Relaxed surfaces of IrMn22B6 (Fm-3m)

Miller indices refer to the conventional cell with roughly a = 10.9 Å. A slab's termination, or an adsorbate's site, needn't be the most stable one. Unless it was free, the lattice is the bulk crystal's, which may come from another functional.

A (111) slab (12 B, 2 Ir and 44 Mn atoms, net moment 18.9 μB), relaxed in r2SCAN with the first 23 atoms held:
58
Lattice="7.7262 0 0 -3.8465 6.741 0 0 0 26.0958" pbc="T T F"
B 5.576 1.236 10.745
B 3.879 4.128 10.741
B 2.196 1.298 10.807
Mn -0.028 4.5 10.977
Mn 3.898 2.21 11.646
Mn 2.553 4.387 12.547
Mn 5.053 0.013 12.581
Mn -1.281 2.324 12.585
Mn 1.297 2.297 12.611
Mn 5.139 4.41 12.589
Mn -1.218 6.739 12.56
Ir 3.831 6.712 12.619
Mn 0.04 4.525 13.477
Mn 3.902 2.238 14.189
B -1.633 5.466 14.311
B 0.001 2.613 14.419
B 1.689 5.528 14.407
Mn 1.335 0.818 14.723
Mn 6.414 0.808 14.755
Mn 3.888 5.21 14.772
Mn -1.783 3.472 15.014
Mn 1.873 3.47 14.974
Mn 0.012 6.621 14.993
Mn 3.837 2.241 7.049
B 2.142 3.218 8.027
Mn -3.826 6.706 8.045
B 3.819 0.328 8.081
B 5.481 3.214 8.086
Mn 0.005 2.902 8.263
Mn -1.274 5.222 8.28
Mn 1.36 5.249 8.269
Mn 2.038 1.182 8.649
Mn 5.657 1.18 8.634
Mn 3.844 4.343 8.639
Mn 3.836 0.124 10.167
Mn 2.013 3.291 10.174
Mn 5.684 3.299 10.167
Mn -0.001 1.528 10.391
Mn 2.513 5.924 10.44
Mn -2.525 5.956 10.474
Mn -1.811 5.58 16.428
Mn 0.021 2.438 16.501
Mn 1.841 5.567 16.505
Mn 3.896 3.786 16.74
Mn 2.522 1.446 16.822
Mn 5.161 1.528 16.764
B 1.703 3.533 17.027
B 0.011 6.38 17.033
B -1.618 3.636 17.102
Mn -0.036 0.063 17.405
Mn 0.053 4.516 18.061
Mn 5.124 0.037 18.895
Mn -1.297 2.35 18.873
Ir 3.828 2.355 18.935
Mn 2.593 4.619 18.92
Mn -2.573 4.687 18.946
Mn 1.229 2.323 18.965
Mn -1.2 6.735 18.963

A (111) slab (12 B, 2 Ir and 44 Mn atoms, net moment 27.5 μB), relaxed in r2SCAN with the first 22 atoms held:
58
Lattice="7.7262 0 0 -3.8465 6.741 0 0 0 25.527" pbc="T T F"
Mn 0.04 4.525 10.513
Mn 3.902 2.238 11.225
B -1.633 5.466 11.347
B 1.689 5.528 11.444
B 0.001 2.613 11.456
Mn 1.335 0.818 11.76
Mn 6.414 0.808 11.792
Mn 3.888 5.21 11.809
Mn 1.873 3.47 12.011
Mn 0.012 6.621 12.03
Mn -1.783 3.472 12.05
Mn 0.011 2.439 13.516
Mn -1.808 5.575 13.477
Mn 1.841 5.569 13.524
Mn 2.534 1.463 13.81
Mn 5.179 1.521 13.806
Mn 3.898 3.794 13.777
B 1.734 3.528 14.098
B 0.036 6.419 14.094
B -1.646 3.59 14.16
Mn -0.024 0.051 14.331
Mn 0.056 4.502 14.999
Mn 3.822 0.203 7.116
Mn 2.152 3.202 7.103
Mn 5.645 3.272 7.126
Mn 0.039 1.55 7.413
Mn -2.492 5.926 7.482
Mn 2.505 5.883 7.462
B 5.629 1.215 7.777
B 3.878 4.179 7.799
B 2.147 1.266 7.886
Mn 0.035 4.471 8.004
Mn 3.899 2.202 8.735
Mn 2.624 0.016 9.634
Mn 5.051 0.015 9.621
Ir 7.671 0.015 9.597
Mn -1.286 2.336 9.621
Mn 1.327 2.324 9.649
Mn 2.573 4.424 9.595
Mn 5.14 4.434 9.661
Mn -1.204 2.283 15.887
Mn 1.219 2.307 15.907
Mn 2.617 4.602 15.944
Mn -1.259 6.686 15.933
Mn 1.31 6.696 15.934
Ir 3.835 2.245 16.03
Mn -2.522 4.578 15.951
Mn 0.022 0.078 16.816
Mn 0.108 4.539 17.52
B 6.048 1.073 17.647
B 1.826 1.133 17.669
B 3.904 4.887 17.782
Mn 5.298 3.142 18.118
Mn 2.57 3.158 18.107
Mn 3.935 0.736 18.265
Mn -2.011 5.819 18.389
Mn 0.045 2.093 18.486
Mn 2.161 5.844 18.563

A (110) slab (18 B, 3 Ir and 66 Mn atoms, net moment 29.2 μB), relaxed in r2SCAN with the first 29 atoms held:
87
Lattice="7.7778 0 0 0 10.9295 0 0 0 24.7142" pbc="T T F"
Mn 3.971 5.465 11.03
Mn 1.445 1.85 11.082
Mn 6.525 1.896 11.11
Mn 6.525 9.034 11.11
Mn 1.445 9.08 11.082
B 1.728 5.465 11.383
B 6.214 5.465 11.464
Mn 0.076 4.147 11.559
Mn 0.076 6.782 11.559
Mn 4.011 1.296 11.782
Mn 4.011 9.634 11.782
B 2.335 0 12.02
B 5.704 0 12.005
Mn 2.601 3.62 12.341
Mn 5.302 3.617 12.302
Mn 2.601 7.309 12.341
Mn 5.302 7.313 12.302
Mn 0.115 0 12.432
Mn 2.189 1.268 13.647
Mn 5.814 1.293 13.639
B 3.993 2.38 13.572
Mn 0.102 2.686 13.64
Mn 1.291 5.465 13.595
Mn 0.102 8.243 13.64
B 3.993 8.549 13.572
Mn 5.814 9.637 13.639
Mn 2.189 9.661 13.647
Ir 3.944 5.465 13.684
Mn 6.631 5.465 13.675
Mn 0.07 0 7.135
Mn 2.583 3.665 7.169
Mn 5.32 3.652 7.186
Mn 2.583 7.264 7.169
Mn 5.32 7.277 7.186
B 5.636 0 7.564
Mn 3.948 1.343 7.569
Mn 3.948 9.586 7.569
B 2.258 0 7.736
Mn 0.06 4.136 7.854
Mn 0.06 6.794 7.854
B 1.723 5.465 8.205
B 6.194 5.465 8.193
Mn 1.418 1.864 8.445
Mn 1.418 9.065 8.445
Mn 6.454 1.83 8.477
Mn 3.968 5.465 8.471
Mn 6.454 9.099 8.477
B 0.061 3.077 9.688
B 0.061 7.853 9.688
Ir 0.035 0 9.794
Mn 2.72 0 9.823
Mn 5.142 0 9.764
Mn 3.955 2.769 9.762
Mn 1.906 4.168 9.775
Mn 6.02 4.187 9.783
Mn 6.02 6.743 9.783
Mn 1.906 6.761 9.775
Mn 3.955 8.16 9.762
Mn 0.11 0 14.874
Mn 2.658 3.59 14.972
Mn 5.37 3.615 14.959
Mn 2.658 7.339 14.972
Mn 5.37 7.315 14.959
B 5.62 0 15.222
B 2.385 0 15.304
Mn 4.002 1.305 15.405
Mn 4.002 9.624 15.405
Mn 0.129 4.177 15.62
Mn 0.129 6.753 15.62
B 1.857 5.465 15.896
B 6.219 5.465 15.943
Mn 1.465 1.831 16.163
Mn 6.542 1.805 16.198
Mn 1.465 9.098 16.163
Mn 6.542 9.124 16.198
Mn 4.028 5.465 16.43
Mn 3.989 2.709 17.349
B 0.125 2.864 17.346
B 0.125 8.065 17.346
Mn 3.989 8.22 17.349
Ir 0.222 0 17.405
Mn 2.86 0 17.611
Mn 5.414 0 17.557
Mn 1.818 4.091 17.657
Mn 6.199 4.071 17.668
Mn 1.818 6.838 17.657
Mn 6.199 6.858 17.668

A (100) slab (12 B, 2 Ir and 44 Mn atoms, net moment 24.8 μB), relaxed in r2SCAN with the first 24 atoms held:
58
Lattice="7.7612 0 0 -0.0657 7.7609 0 0 0 24.0406" pbc="T T F"
Mn 3.851 2.053 10.017
Mn 5.676 3.892 10.017
Mn 2.016 3.876 10.073
Mn 3.836 5.712 10.073
Mn 5.107 0.027 11.321
B 2.204 2.158 11.305
Mn 7.712 2.654 11.321
B 2.204 5.511 11.336
B 5.556 5.538 11.305
B 5.493 2.25 11.364
Mn -0.015 5.113 11.405
Mn 2.583 7.732 11.405
Ir -0.064 7.759 11.419
Mn 3.862 2.08 12.624
Mn 2.024 3.834 12.622
Mn 5.648 3.881 12.624
Mn 3.879 5.705 12.622
Mn 1.334 1.347 13.235
Mn 6.409 1.34 13.215
Mn 1.321 6.386 13.218
Mn 6.36 6.416 13.235
B 3.828 3.901 13.705
Mn 3.922 0.024 14.085
Mn 7.705 3.839 14.085
Mn 1.954 0.023 7.066
Mn 5.789 0.028 7.126
Mn 7.716 1.972 7.126
Mn 7.69 5.806 7.066
Mn 2.452 2.612 7.685
Mn 5.178 2.562 7.665
Mn 5.105 5.287 7.685
Mn 2.522 5.195 7.769
B 7.715 0.046 8.132
Mn 0.003 3.901 8.779
Mn 3.795 7.725 8.779
B 3.823 3.905 8.965
Mn 1.274 1.318 9.451
Mn 6.391 1.358 9.49
Mn 1.236 6.47 9.503
Mn 6.388 6.476 9.451
B 7.739 0.022 14.51
Mn 5.182 2.558 14.816
Mn 2.669 2.513 14.943
Mn 5.206 5.07 14.943
Mn 2.538 5.18 14.934
Mn -0.038 5.93 15.653
Mn 1.766 7.749 15.653
Mn 5.909 0.014 15.77
Mn 7.732 1.852 15.77
B 1.818 1.724 16.684
B 5.987 5.928 16.684
B 1.664 6.046 16.723
B 5.76 1.984 16.807
Ir 4.184 3.547 16.875
Mn 1.598 3.916 16.998
Mn 3.793 6.13 16.998
Mn 3.803 1.027 17.11
Mn 6.701 3.949 17.11
